Relaxed structures: amorphous P5Te49Se46

A learned potential made each cell by melting and quenching, and DFT then relaxed it at 0 K.

A cell of the glass, with its volume free (P4Se45Te48), relaxed in r2SCAN+rVV10:
97
Lattice="14.7531 0 0 0 14.7531 0 0 0 14.7531" pbc="T T T"
Se 11.279 14.3 0.105
Se 7.106 0.693 0.237
Se 14.516 5.605 0.56
Se 2.792 3.977 0.72
Te 7.285 9.513 1.105
Te 4.794 0.951 1.325
Te 8.688 7.116 1.319
Se 3.241 12.138 1.267
Te 8.052 13.358 1.334
Te 10.731 10.676 1.455
Te 2.679 8.447 1.585
Te 14.084 1.53 1.662
Te 6.443 5.474 1.742
Se 0.376 9.546 1.787
P 1.38 4.939 1.972
Se 11.017 4.629 2.249
Te 12.677 6.582 2.164
Se 12.72 11.786 2.705
Te 1.722 0.811 2.868
Se 9.647 14.474 2.972
Se 2.23 6.631 3.257
Te 1.804 12.802 3.3
Te 9.02 10.222 3.598
Se 5.13 1.664 3.747
Se 0.562 3.745 3.709
Se 7.934 4.622 3.774
Se 4.349 3.899 4.21
Te 5.126 12.682 4.495
Te 5.087 9.942 4.739
Te 8.229 0.226 5.021
Te 13.876 6.039 4.963
Te 11.15 7.554 4.969
Te 11.644 12.111 5.02
P 6.212 4.78 5.155
Se 1.843 9.74 5.218
Te 12.69 14.746 5.48
Se 7.502 12.641 5.633
Te 14.223 9.083 5.904
Se 5.599 6.665 6.002
Te 11.774 3.73 6.162
Se 14.117 2.373 6.51
Se 10.059 5.886 6.495
Te 2.793 1.235 6.7
Se 7.072 3.497 6.783
Se 1.237 13.922 6.847
Se 0.746 5.673 7.19
Se 5.057 9.779 7.281
Te 8.284 9.14 7.469
Te 13.562 11.52 7.463
Se 10.381 10.556 7.678
Te 2.55 10.185 7.932
Se 3.043 12.785 7.939
Se 6.332 0.535 8.106
Te 12.448 14.226 8.27
Te 9.734 13.347 8.447
Te 9.021 1.532 8.489
Te 5.499 4.643 8.493
Se 11.24 3.095 8.602
Te 14.586 7.632 8.577
Te 14.27 3.46 8.961
Te 2.261 2.432 9.137
Te 6.527 12.958 9.172
Te 11.321 7.099 9.292
Se 7.756 8.559 9.879
Se 14.582 11.222 9.917
Te 5.264 2.351 10.143
Se 8.95 6.485 10.173
Se 3.774 10.056 10.369
Te 3.799 7.505 10.464
Se 14.54 6.079 10.933
Te 10.583 10.763 10.944
Te 2.752 14.31 10.948
Se 13.704 1.966 11.123
Te 12.88 12.71 11.122
Te 8.15 2.598 11.359
Te 12.215 8.517 11.532
Se 4.198 4.367 11.614
Se 6.589 13.684 11.596
Se 10.728 2.171 11.957
Te 1.005 3.024 12.206
Te 1.789 6.907 12.272
P 6.212 5.218 12.409
Se 4.411 12.965 12.379
Te 10.227 14.283 12.525
Se 2.352 1.043 13.085
Se 1.455 9.921 13.121
Se 9.501 11.47 13.066
Te 9.037 6.86 13.208
Se 11.323 5.63 13.407
Se 6.258 8.618 13.461
Se 7.035 3.535 13.644
Te 1.796 12.35 13.931
Se 5.146 6.604 14.03
Se 12.928 10.802 14.166
P 14.414 9.167 14.378
Te 13.837 14.22 14.529
Te 11.031 3.395 14.577

A cell of the glass, with its volume free (P6Se46Te49), relaxed in r2SCAN+rVV10:
101
Lattice="14.992 0 0 0 14.992 0 0 0 14.992" pbc="T T T"
Te 3.974 11.511 0.018
Se 11.039 4.869 0.101
Te 6.862 4.871 0.281
Te 14.862 14.549 0.623
Te 10.016 0.334 0.724
Te 2.469 0.329 0.969
Te 4.375 5.862 1.388
Se 1.313 4.042 1.658
Te 6.056 1.981 2.057
P 6.902 11.115 2.092
Te 1.918 8.058 2.173
Se 11.682 0.203 2.691
Te 13.084 2.478 2.712
Se 6.814 13.303 2.735
Te 8.588 3.031 2.781
Se 14.548 13.302 2.891
Se 14.505 7.618 3.03
Te 8.892 9.263 2.967
Se 4.991 10.243 2.987
Te 1.632 11.896 3.071
Te 2.177 2.155 3.151
Se 10.267 11.535 3.213
Te 5.93 7.878 3.358
Se 11.55 4.119 3.655
Se 10.545 7.365 3.885
Se 3.181 13.56 4.252
Te 4.79 4.298 4.549
Te 9.27 1.023 4.632
Te 12.73 10.446 4.813
Se 7.057 5.368 5.139
P 0.347 7.644 5.137
Se 2.443 7.315 5.185
Te 6.809 12.709 5.201
Se 0.257 4.214 5.297
Te 9.543 12.202 5.586
Te 11.029 8.622 6.019
Te 13.454 1.597 6.137
Se 14.841 9.628 6.106
Se 14.1 6.059 6.204
Te 6.576 7.612 6.329
Se 4.059 2.701 6.392
P 2.748 12.782 6.361
Se 12.211 14.353 6.407
Te 7.255 1.123 6.487
Se 3.369 10.753 6.543
Se 0.514 13.021 6.648
Se 10.173 3.599 6.696
Te 0.972 0.634 7.062
Te 1.858 3.679 7.457
Se 3.765 14.246 7.654
Se 8.278 2.956 8.021
P 10.927 0.11 8.127
Se 7.106 10.434 8.217
Te 10.806 5.356 8.527
Se 7.691 6.663 8.596
Se 9.629 13.316 8.607
Se 3.123 7.035 8.822
Te 1.345 10.344 9.041
Te 11.346 11.336 9.003
Se 13.15 4.72 9.334
Te 8.826 8.902 9.301
Se 5.708 1.686 9.438
Te 13.795 9.046 9.403
Te 4.878 5.357 9.597
Se 13.4 12.933 9.612
Se 12.342 14.989 9.944
Te 5.351 11.05 10.047
Se 5.806 13.547 9.984
Te 3.215 2.924 10.179
Te 1.664 14.431 10.244
Te 3.085 8.509 10.985
P 6.729 2.189 11.33
Se 8.607 0.882 11.399
Te 0.941 4.207 11.415
Se 7.232 4.281 11.407
Te 2.036 11.855 11.42
Se 10.197 4.094 11.524
Te 12.806 3.51 11.637
Se 14.02 8.041 11.736
Te 7.537 13.613 11.927
Se 0.052 0.436 12.035
Te 10.647 7.053 11.963
Te 4.739 6.515 12.229
Se 8.155 7.464 12.339
Se 10.894 9.626 12.727
Te 12.216 12.894 12.823
Se 5.251 1.643 12.993
Se 1.17 2.241 13.082
P 12.981 9.292 13.345
Te 3.554 13.618 13.425
Se 9.682 3.475 13.826
Se 13.881 11.317 13.912
Te 1.225 8.025 14.448
Te 4.142 8.251 14.609
Te 10.209 12.779 14.734
Te 6.702 0.451 14.77
Se 6.563 11.236 14.846
Se 2.879 4.269 14.93
Te 8.018 7.32 14.903
Te 13.192 3.556 14.951
Se 13.305 7.874 14.962

A cell of the glass, with its volume free (P4Se45Te48), relaxed in r2SCAN+rVV10:
97
Lattice="14.6094 0 0 0 14.6094 0 0 0 14.6094" pbc="T T T"
Se 9.269 0.681 0.095
Se 4.457 9.213 0.066
P 0.225 1.907 0.247
Te 11.993 5.202 0.248
Se 9.317 10.16 0.661
P 0.556 12.427 0.93
Se 2.071 1.003 0.991
Te 8.957 2.993 1.144
Te 1.975 7.999 1.187
Te 4.051 4.891 1.405
Se 13.073 11.476 1.513
Te 6.602 5.697 1.88
Se 13.686 2.598 2.024
Te 0.184 5.963 2.051
Se 6.275 12.247 2.27
Te 12.104 9.044 2.463
Se 1.957 11.659 2.478
Se 9.762 13.134 2.487
Te 6.634 8.531 2.803
Te 5.959 1.692 2.855
Te 4.538 13.98 2.974
Se 10.268 6.783 3.117
Se 14.202 8.023 3.54
Te 12.677 13.361 3.456
Te 1.028 1.799 3.761
Te 9.578 1.067 3.905
Te 3.304 4.285 4.108
Te 3.931 7.947 4.154
Se 11.577 5.181 4.273
Te 6.833 11.117 4.513
Te 9.604 11.656 4.549
Te 0.718 13.071 4.668
Se 8.761 3.419 5.023
Te 8.451 7.556 5.014
Se 3.582 10.248 5.014
Se 5.623 5.085 5.057
Se 13.907 2.893 5.43
Te 6.622 2.155 5.701
Se 8.129 14.543 5.709
Te 12.453 0.803 5.842
Te 0.438 10.383 5.758
Te 1.985 6.471 6.002
Te 12.382 6.716 6.215
Se 12.538 10.478 6.185
Te 2.959 1.488 6.262
Te 3.749 13.521 6.688
Se 14.217 13.958 7.028
Se 10.131 7.164 7.219
Te 4.696 5.567 7.495
Te 6.64 8.477 7.519
Se 7.36 5.063 7.821
Te 8.677 10.471 7.84
Te 4.385 10.149 7.86
Se 11.184 3.829 8.113
Se 1.277 7.906 8.125
Se 12.255 10.98 8.444
Te 1.946 12.399 8.507
Te 10.467 14.175 8.507
Se 7.221 12.394 8.625
Te 9.475 2.089 8.909
Te 0.353 4.312 9.055
Se 1.492 2.111 9.43
Te 12.281 8.566 9.395
Se 5.32 2.743 9.729
Te 2.229 6.283 9.864
Se 3.34 14.008 10.06
Se 6.352 0.668 10.277
Te 7.775 4.831 10.338
Te 11.84 5.044 10.308
Te 5.619 11.098 10.268
Se 9.666 6.529 10.613
Se 14.05 13.665 10.606
Te 11.573 13.716 11.015
Se 3.286 9.392 11.112
Se 14.058 9.206 11.163
Se 9.487 10.912 11.432
Te 14.252 1.575 11.46
Se 3.849 3.377 11.479
Se 8.11 1.133 11.783
Se 5.413 6.862 11.952
Te 7.61 9.324 12.147
Te 2.757 14.537 12.488
P 3.797 8.189 12.856
Se 13.211 6.33 12.977
Te 5.467 4.513 13.161
Se 0.703 3.447 13.319
Te 12.748 8.916 13.303
Se 1.983 6.981 13.388
Te 9.495 4.659 13.625
Te 10.643 11.684 13.615
Se 6.722 12.872 13.629
P 7.18 0.346 13.713
Se 1.086 11.192 13.705
Te 3.501 12.19 13.68
Se 13.392 0.571 13.815
Se 9.094 8.173 14.058
Se 5.599 1.655 14.468

A cell of the glass, with its volume free (P6Se46Te49), relaxed in r2SCAN+rVV10:
101
Lattice="14.9297 0 0 0 14.9297 0 0 0 14.9297" pbc="T T T"
Se 11.005 2.072 0.05
Se 11.757 4.316 0.078
P 1.299 14.111 0.29
Te 6.729 0.833 0.384
P 13.042 1.159 0.624
Te 1.394 6.399 0.857
Se 12.579 13.923 0.961
Se 2.054 1.258 1.07
Se 14.426 10.409 1.423
Te 11.834 10.712 1.448
Te 8.102 13.7 1.527
Se 2.321 12.565 1.583
Te 12.001 7.448 1.825
Te 8.638 9.941 1.822
Se 8.125 2.927 2.012
Se 4.84 4.056 2.203
Se 4.694 10.051 2.165
Te 12.834 4.697 2.425
Se 13.637 1.947 2.571
Te 9.374 7.379 2.788
Te 3.985 7.58 2.758
Te 3.735 0.67 2.858
Te 10.109 1.803 3.192
Te 0.474 13.096 3.303
Te 14.52 8.671 3.36
Te 2.475 4.83 3.645
Te 6.792 4.527 3.742
Se 7.686 11.041 4.011
Se 5.826 7.203 4.525
Se 1.844 9.433 4.492
Te 10.523 13.176 4.498
Se 6.54 0.346 4.812
Te 0.007 5.706 4.867
Se 11.426 10.827 4.894
Te 1.952 14.918 4.876
Te 10.635 5.533 5.205
Se 12.779 14.313 5.174
Te 5.351 12.376 5.633
Te 8.938 1.53 5.727
Te 9.183 9.852 5.938
Se 3.773 2.176 6.075
Se 0.861 10.875 6.129
Te 11.427 2.979 6.26
Te 4.234 5.866 6.39
P 5.538 0.959 6.725
Se 8.536 5.973 6.665
Se 14.793 4.024 6.839
Te 13.006 7.851 6.878
Te 4.473 10.099 6.884
Te 13.456 13.145 7.32
Te 8.852 12.701 7.46
Se 4.938 13.943 7.726
Te 0.25 9.208 7.978
Se 6.73 2.102 8.104
Te 6.841 9.181 8.119
Se 5.888 6.491 8.213
Te 10.904 9.053 8.361
Te 2.744 2.038 8.679
Se 10.678 3.155 8.743
Se 0.408 5.163 8.775
Te 2.987 4.785 8.919
Se 12.966 0.062 8.999
Te 9.492 6.744 8.966
Se 9.2 14.802 8.979
Se 7.888 11.251 9.382
Se 1.577 13.778 9.504
Se 12.158 4.531 9.874
Te 1.956 11.284 10.07
P 11.088 14.38 10.131
Se 2.989 8.446 10.459
Se 4.493 11.609 10.545
Se 11.134 12.142 10.472
P 13.45 11.817 10.576
Te 5.886 0.718 11.041
Se 13.402 9.629 10.994
Se 2.185 2.345 11.349
Se 13.251 3.171 11.634
P 4.43 9.597 11.595
Te 0.494 14.761 11.682
Se 11.135 0.771 11.793
Se 6.42 8.767 11.798
Se 4.471 2.537 12.03
Te 8.43 3.881 12.029
Se 14.662 4.992 12.055
Se 10.173 5.903 12.072
Se 8.246 12.988 12.532
Se 13.931 12.718 12.58
Te 9.645 9.787 12.845
Te 4.651 6.094 13.092
Te 2.608 13.648 13.127
Se 13.394 6.706 13.214
Te 5.986 13.784 13.219
Te 0.728 7.88 13.493
Te 12.314 9.876 13.636
Se 3.593 9.945 13.669
Te 9 7.334 13.85
Se 14.5 1.791 14.026
Te 6.831 4.639 14.083
Te 2.885 4.438 14.473
Te 10.149 13.645 14.549
Te 5.939 9.722 14.896

A cell of the glass, with its volume free (P4Se46Te49), relaxed in r2SCAN+rVV10:
99
Lattice="14.9387 0 0 0 14.9387 0 0 0 14.9387" pbc="T T T"
Te 13.771 2.127 0.113
Te 11.799 5.149 0.125
Te 5.4 3.355 0.487
Te 14.712 14.501 0.608
Se 5.282 7.131 0.725
Te 7.744 5.479 0.769
P 4.37 14.612 0.836
Se 9.823 3.715 0.874
Te 1.815 9.164 0.901
Se 10.105 14.089 0.852
Se 6.461 14.648 1.1
Te 11.571 10.267 1.202
Se 0.669 3.447 1.303
Te 10.053 8.179 1.912
Se 0.824 11.341 1.992
Se 8.197 11.762 2.209
Se 10.468 0.603 2.6
Te 7.519 9.331 2.73
P 4.997 6.492 2.826
Se 8.288 1.71 3.023
Se 3.65 4.77 3.02
Te 2.243 1.143 3.103
Te 13.621 14.06 3.07
Se 13.512 7.704 3.158
Te 0.898 6.472 3.293
Se 14.832 4.169 3.436
Se 4.253 12.565 3.637
Te 10.597 4.865 3.71
Se 4.043 8.422 3.697
Se 6.929 6.109 3.76
Te 2.064 11.333 4.225
Se 0.027 0.976 4.338
Se 7.816 12.91 4.281
Te 13.965 9.696 4.624
Se 9.057 2.995 4.755
Te 3.924 14.816 4.845
Te 10.111 12.234 5.282
Te 7.736 9.435 5.606
Se 11.122 14.488 5.701
Te 10.284 8.497 5.86
Te 5.128 4.45 5.969
Te 4.346 8.221 6.237
Te 10.491 5.817 6.339
Se 1.883 8.008 6.933
Se 13.542 8.75 7.006
Te 4.62 11.504 7.048
Te 3.342 2.672 7.121
Se 1.197 4.095 7.128
Te 0.838 13.742 7.099
Te 7.432 14.39 7.145
Te 12.711 11.149 7.644
Te 13.985 0.821 7.787
Se 6.773 4.883 7.946
Se 5.181 13.823 8.193
Te 11.753 14.202 8.39
Te 8.873 12.446 8.52
Te 1.747 6.082 8.621
Se 7.385 8.758 8.764
Te 0.509 11.909 9.174
Se 4.152 10.271 9.263
Se 13.109 3.222 9.463
Te 5.911 6.56 9.604
Se 9.3 4.444 9.841
Te 10.37 8.048 9.757
Se 6.335 1.865 9.881
Se 12.551 6.651 9.962
Te 2.629 1.278 10.166
Te 11.373 10.552 10.198
Se 6.275 10.125 10.301
Te 8.786 1.766 10.438
Se 0.099 9.18 10.664
Te 2.715 12.642 10.818
Te 11.479 4.616 11.111
Te 8.829 13.595 11.133
Te 1.899 3.772 11.192
Te 12.611 13.779 11.215
Se 14.29 2.692 11.399
Se 4.548 4.752 11.516
Se 6.497 13.104 12.065
Te 1.362 14.688 12.137
Te 5.093 1.384 12.182
Se 3.605 6.813 12.282
Te 11.768 1.069 12.559
P 14.784 9.654 12.736
Se 8.201 5.607 13.126
Te 14.853 5.91 13.143
Te 10.407 6.842 13.182
Se 2.02 9.876 13.434
Se 13.791 11.465 13.45
Se 8.223 10.08 13.523
Te 10.729 10.873 13.474
Se 6.979 2.275 13.707
Se 9.612 0.381 13.819
Se 13.75 8.035 13.997
P 7.307 12.122 14.055
Se 3.787 12.985 14.189
Te 2.411 6.055 14.419
Se 3.528 1.605 14.711
Se 5.27 11.251 14.735

A cell of the glass, with its volume free (P6Se46Te49), relaxed in r2SCAN+rVV10:
101
Lattice="14.8877 0 0 0 14.8877 0 0 0 14.8877" pbc="T T T"
Se 10.534 11.162 0.069
Te 2.374 0.009 0.185
Se 13.576 4.974 0.644
Se 13.374 0.294 0.747
Te 6.443 14.803 0.757
Te 5.832 5.817 1.074
Se 0.041 10.082 1.163
Se 12.184 8.042 1.272
P 1.646 11.684 1.264
Se 8.587 8.378 1.457
P 10.526 9.422 1.526
Te 3.086 2.815 1.834
Se 3.576 11.241 2.004
P 13.408 13.291 2.064
Te 10.341 2.306 2.455
Se 7.789 2.653 2.486
Te 2.22 6.663 2.588
Te 8.255 13.894 2.608
Se 0.749 13.27 2.679
Se 6.798 4.683 3.175
Te 6.971 11.467 3.166
Te 14.527 5.372 3.252
Te 0.909 8.948 3.394
Se 11.04 10.674 3.352
Se 4.643 1.764 3.717
Se 14.572 2.927 3.696
Te 10.108 6.658 3.811
Se 4.325 14.323 3.763
Se 12.789 14.531 3.881
Se 10.884 2.611 5.009
Te 8.991 10.357 4.986
Se 2.733 3.91 5.347
Te 5.09 8.428 5.509
Se 8.293 7.062 5.607
Te 11.966 5.924 5.687
P 12.818 8.312 5.732
Te 12.19 12.842 5.721
Te 2.984 13.358 5.795
Se 9.628 13.526 5.782
Te 6.058 11.033 5.898
Te 4.792 5.251 5.954
Se 0.113 11.793 6.081
Te 2.344 8.451 6.301
Te 1.096 0.793 6.368
Te 6.763 2.209 6.41
Te 0.949 5.458 6.453
Se 8.238 4.844 6.638
Te 14.159 3.125 6.709
Te 9.855 1.121 6.854
Se 11.206 9.485 6.888
Se 6.661 14.569 7.034
Se 14.359 8.212 7.366
P 4.533 14.265 7.743
Se 12.17 0.361 8.045
Te 3.187 10.666 8.128
P 14.502 12.135 8.196
Se 7.669 8.69 8.366
Se 3.768 1.428 8.483
Te 10.15 3.805 8.452
Te 4.452 5.214 8.731
Te 10.063 7.98 8.844
Te 0.71 14.421 8.776
Te 6.765 3.688 9.112
Se 12.991 6.732 9.087
Te 10.706 12.113 9.3
Se 14.42 3.078 9.355
Se 4.563 12.863 9.409
Se 1.062 10.867 9.491
Te 8.001 12.447 9.76
Se 5.487 1.544 10.095
Te 11.776 1.854 10.085
Se 7.14 10.074 10.212
Te 14.791 5.492 10.489
Te 11.62 10.142 11.04
Se 9.755 0.321 11.137
Te 11.615 5.358 11.115
Se 9.118 6.102 11.103
Se 1.84 2.104 11.614
Se 5.278 4.548 11.637
Te 3.912 8.302 11.608
Se 13.32 13.863 11.981
Se 5.838 6.741 12.239
Se 14.586 7.903 12.256
Te 8.588 2.159 12.43
Te 13.743 11.425 12.468
Te 3.734 0.842 12.839
Se 1.71 4.207 12.76
Te 9.013 10.365 13.073
Se 5.442 12 13.115
Te 12.13 7.301 13.234
Se 6.921 13.831 13.332
Te 9.035 7.059 13.617
Te 11.674 14.708 13.755
Se 2.949 8.751 13.897
Se 1.555 12.56 14.089
Te 10.557 3.114 14.215
Te 1.068 7.048 14.3
Te 0.03 3.131 14.483
Te 4.852 3.477 14.71
Te 6.629 10.298 14.656
Se 8.598 4.741 14.772
